KErPo2 (P63/mmc)

This crystal was derived from KLuPo2 (P63/mmc; itself a constructed crystal) by replacing Lu by Sc, then replacing Sc by Er.

How was it computed?
Structure relaxed by PBEsol in our DFT code. Relaxed separately: r2SCAN (our DFT code) and the hybrid HSE06 (our DFT code).

Computing times, on virtual CPUs of a shared AMD EPYC server
Method | k-points | One run
PBEsol (our DFT code) | 9×9×2 | 2.6 min on 2 CPUs
r2SCAN (our DFT code) | 9×9×2 | 89 s on 4 CPUs
HSE06 (our DFT code) | 9×9×2 | 7 min on 16 CPUs
One run is the wall time to compute the 8-atom cell from scratch, at fixed geometry with those k-points, plus any analysis of its bands, orbitals and charges, which differs between methods.

Spin-orbit coupling splits the 6p bands of Po by 2 eV or more, so the gaps, masses and densities of states of a method without it are rough. PBEsol: Without U the 4f levels lie too near the Fermi level. r2SCAN: Without U the 4f levels lie too near the Fermi level. HSE06: An open 4f shell can settle in one of several states, which need not be the lowest. The density of states is a broadened average over interpolated bands, and can be 20% or more from the value at the Fermi level itself. Bulk KErPo2 was computed with parallel spins. At its relaxed geometry under PBEsol, the lower of two antiparallel starts ends within 15 meV per magnetic atom, so the true order is left open.

Where are the atoms?
{"space_group": "P63/mmc (No. 194)", "abc_angstrom": [4.544, 4.544, 16.558], "angles": [90, 90, 120], "sites": [["K", "2c", 0.3333, 0.6667, 0.25], ["Er", "2a", 0, 0, 0], ["Po", "4f", 0.6667, 0.3333, 0.105]]}

What does the calculation predict?
Property | Method and value
Formation energy (eV/atom) | PBEsol gives −1.072, r2SCAN gives −1.257
Spin moment per atom (μB) | PBEsol gives 0.68, r2SCAN gives 0.70, HSE06 gives 0.75
Volume per atom (Å³) | PBEsol gives 37.01, r2SCAN gives 38.29, HSE06 gives 38.04
Density of states at E_F (states/eV per atom) | PBEsol gives 1.93, r2SCAN gives 1.31

It has no band gap in PBEsol, and the states at the Fermi level are mainly Er f. With 12×12×3 k-points in place of 9×9×2, PBEsol gives a density of states at E_F of 2.32 states/eV per atom. All-electron PBEsol in the program FLEUR disagrees on the density of states at E_F, giving 4.50 states/eV per atom.